Relaxed point defects in ZrPdSb (Pnma)

Each is one defect in a periodic cell, named by the atoms that it adds and removes. Nearby atoms may have rearranged, and its site needn't be the most stable one. Unless it was free, the lattice is the bulk crystal's, which may come from another functional.

One Pd vacancy (Pd15Sb16Zr16), relaxed in r2SCAN:
47
Lattice="-6.8371 0 7.974 6.8371 -8.6784 0 13.6742 -17.3568 15.948" pbc="T T T"
Sb 1.592 -5.422 3.141
Pd 5.716 -9.737 3.393
Pd 1.134 -3.226 4.563
Sb 5.274 -7.594 4.844
Zr 3.293 -5.428 5.563
Zr -3.545 -1.081 5.563
Zr 6.709 -9.749 6.377
Zr -0.12 -5.416 6.406
Sb 1.81 -7.594 7.142
Sb 8.667 -11.926 7.152
Pd 4.517 -7.594 7.405
Pd -2.27 -3.244 7.362
Pd 9.107 -14.097 8.62
Pd 2.27 -9.769 8.62
Sb 5.013 -9.77 8.812
Sb -1.847 -5.409 8.815
Zr 0.102 -7.594 9.533
Zr 6.964 -11.957 9.57
Zr 10.361 -16.272 10.376
Zr 3.491 -11.906 10.383
Sb 8.403 -14.257 11.238
Sb 1.566 -9.609 11.238
Pd 12.553 -18.427 11.364
Pd 5.716 -14.129 11.367
Pd 7.972 -11.961 12.537
Sb 12.061 -16.272 12.814
Sb 5.242 -11.939 12.768
Zr 10.158 -14.084 13.554
Zr 3.321 -9.782 13.554
Zr 13.555 -18.45 14.38
Zr 6.709 -14.117 14.351
Sb 8.602 -16.272 14.878
Sb 15.504 -20.618 15.126
Pd 4.567 -11.943 15.336
Pd 11.344 -16.272 15.388
Pd 15.946 -22.861 16.514
Pd 9.109 -18.361 16.514
Sb 11.827 -18.456 16.789
Sb 5.013 -14.095 16.786
Zr 13.802 -20.587 17.544
Zr 6.968 -16.272 17.465
Zr 17.21 -24.95 18.377
Zr 10.328 -20.638 18.357
Sb 8.429 -18.443 19.089
Pd 12.553 -22.795 19.338
Pd 7.944 -16.272 20.52
Sb 12.079 -20.605 20.742
